Relaxed structures: W(110) on InTaO4(010) (wolframite structure)

The metal film is strained to fit the substrate, and the learned potential PET-MAD placed it. DFT then relaxed the substrate's upper half and the film's two nearest planes, with the rest of the film rigid.

The substrate's slab alone (12 In, 48 O and 12 Ta atoms), relaxed in r2SCAN+rVV10:
72
Lattice="-5.1548 0 0 0.3284 -14.4893 0 0 0 30.0455" pbc="T T F"
O -1.965 -13.233 5.5
O -0.061 -10.913 5.501
O -2.074 -8.403 5.5
O -0.171 -6.083 5.501
O -2.184 -3.574 5.5
O -0.28 -1.253 5.501
In -3.645 -9.658 6.025
In -3.754 -4.828 6.025
In -3.864 0.001 6.025
Ta -1.013 -12.073 6.626
Ta -1.123 -7.243 6.626
Ta -1.232 -2.413 6.626
O -4.584 -13.135 7.151
O -2.598 -11.011 7.151
O -4.694 -8.306 7.151
O -2.707 -6.182 7.151
O -4.803 -3.476 7.151
O -2.816 -1.352 7.151
O -1.972 -13.117 8.291
O -0.057 -11.031 8.292
O -2.081 -8.287 8.291
O -0.166 -6.201 8.292
O -2.19 -3.458 8.291
O -0.276 -1.371 8.292
Ta -3.592 -12.075 8.741
Ta -3.701 -7.245 8.741
Ta -3.811 -2.415 8.741
In -1.07 -9.66 9.555
In -1.179 -4.83 9.555
In -1.289 0 9.555
O -4.344 -13.327 9.925
O -2.841 -10.822 9.925
O -4.453 -8.497 9.925
O -2.951 -5.992 9.925
O -4.563 -3.668 9.925
O -3.06 -1.162 9.925
O -1.767 -13.326 11.269
O -0.263 -10.824 11.269
O -1.877 -8.496 11.269
O -0.372 -5.994 11.269
O -1.986 -3.667 11.269
O -0.482 -1.164 11.269
In -3.647 -9.66 11.653
In -3.757 -4.83 11.653
In -3.866 -0.001 11.653
Ta -1.015 -12.075 12.454
Ta -1.124 -7.245 12.454
Ta -1.234 -2.415 12.454
O -4.552 -13.118 12.91
O -2.632 -11.032 12.911
O -4.662 -8.288 12.91
O -2.742 -6.202 12.911
O -4.771 -3.458 12.91
O -2.851 -1.372 12.911
O -2.01 -13.138 14.045
O -0.02 -11.012 14.045
O -2.119 -8.308 14.045
O -0.129 -6.182 14.045
O -2.229 -3.479 14.045
O -0.239 -1.352 14.045
Ta -3.592 -12.075 14.574
Ta -3.702 -7.245 14.574
Ta -3.811 -2.415 14.574
In -1.07 -9.66 15.172
In -1.179 -4.83 15.172
In -1.289 -0.001 15.172
O -4.545 -13.234 15.699
O -2.64 -10.916 15.699
O -4.654 -8.405 15.699
O -2.749 -6.086 15.699
O -4.764 -3.575 15.699
O -2.859 -1.256 15.699

The strained film alone (44 W atoms), relaxed in r2SCAN+rVV10:
44
Lattice="-5.1548 0 0 0.3284 -14.4893 0 0 0 30.0455" pbc="T T F"
W -4.045 -14.31 17.901
W -1.732 -12.993 17.901
W -4.573 -11.676 17.901
W -2.26 -10.358 17.901
W 0.053 -9.041 17.901
W -2.788 -7.724 17.901
W -0.475 -6.407 17.901
W -3.317 -5.09 17.901
W -1.003 -3.772 17.901
W -3.845 -2.455 17.901
W -1.532 -1.138 17.901
W -0.305 -13.655 20.108
W -3.147 -12.338 20.108
W -0.833 -11.02 20.108
W -3.675 -9.703 20.108
W -1.362 -8.386 20.108
W -4.203 -7.069 20.108
W -1.89 -5.752 20.108
W -4.732 -4.434 20.108
W -2.418 -3.117 20.108
W -0.105 -1.8 20.108
W -2.947 -0.483 20.108
W -4.039 -14.314 22.39
W -1.726 -12.997 22.39
W -4.568 -11.68 22.39
W -2.254 -10.363 22.39
W 0.059 -9.046 22.39
W -2.783 -7.728 22.39
W -0.469 -6.411 22.39
W -3.311 -5.094 22.39
W -0.998 -3.777 22.39
W -3.839 -2.459 22.39
W -1.526 -1.142 22.39
W -0.305 -13.656 24.626
W -3.147 -12.338 24.626
W -0.833 -11.021 24.626
W -3.675 -9.704 24.626
W -1.362 -8.387 24.626
W -4.203 -7.07 24.626
W -1.89 -5.752 24.626
W -4.732 -4.435 24.626
W -2.418 -3.118 24.626
W -0.105 -1.801 24.626
W -2.947 -0.484 24.626
